Relaxed crystal structures

LiAu2PS4 (I222), relaxed in r2SCAN+D4:
{"group": "I222", "cell": {"a": 5.956, "b": 9.088, "c": 6.15}, "sites": [["P", "2a", 0, 0, 0], ["Li", "2b", 0.5, 0, 0], ["Au", "4f", 0.2498, 0, 0.5], ["S", "8k", 0.2034, 0.1379, 0.1828]]}

AsPS3 (C2), relaxed in r2SCAN+D4:
{"group": "C2", "cell": {"a": 11.573, "b": 4.366, "c": 11.116, "beta": 121.58}, "sites": [["As", "4c", 0.3173, 0.365, 0.1478], ["P", "4c", 0.3052, 0.3222, 0.4245], ["S", "4c", 0.3811, 0.0159, 0.0431], ["S", "4c", 0.2109, 0.0668, 0.2339], ["S", "4c", 0.3755, -0.0002, 0.5917]]}

As3PS6 (P1), relaxed in r2SCAN+D4:
{"group": "P1", "cell": {"a": 6.305, "b": 4.358, "c": 11.263, "alpha": 90.6, "beta": 118.92, "gamma": 66.6}, "sites": [["As", "1a", 0.635, 0.048, 0.1455], ["As", "1a", 0.3616, 0.695, 0.8546], ["As", "1a", 0.3707, 0.6797, 0.5718], ["P", "1a", 0.6137, 0.025, 0.4211], ["S", "1a", 0.7594, 0.623, 0.041], ["S", "1a", 0.2348, 0.4214, 0.9585], ["S", "1a", 0.4338, 0.8608, 0.2346], ["S", "1a", 0.5749, 0.2793, 0.7681], ["S", "1a", 0.7593, 0.6308, 0.5888], ["S", "1a", 0.2429, 0.3975, 0.3982]]}

BiPSeS3 (P-1), relaxed in r2SCAN+D4:
{"group": "P-1", "cell": {"a": 6.594, "b": 6.722, "c": 7.079, "alpha": 87.46, "beta": 87.22, "gamma": 83.04}, "sites": [["Bi", "2i", 0.2116, 0.1973, 0.0804], ["P", "2i", 0.2932, 0.7577, 0.7957], ["S", "2i", 0.0945, 0.0105, 0.7332], ["S", "2i", 0.124, 0.5281, 0.7651], ["S", "2i", 0.3775, 0.7711, 0.0729], ["Se", "2i", 0.4325, 0.2675, 0.3932]]}

BiPSe2S2 (P-1), relaxed in r2SCAN+D4:
{"group": "P-1", "cell": {"a": 6.669, "b": 6.794, "c": 7.005, "alpha": 87.41, "beta": 86.86, "gamma": 84.28}, "sites": [["Bi", "2i", 0.2159, 0.1908, 0.0815], ["P", "2i", 0.2874, 0.7533, 0.7894], ["S", "2i", 0.101, 0.0074, 0.7318], ["S", "2i", 0.1171, 0.5283, 0.758], ["Se", "2i", 0.3737, 0.7656, 0.0963], ["Se", "2i", 0.437, 0.2662, 0.3968]]}
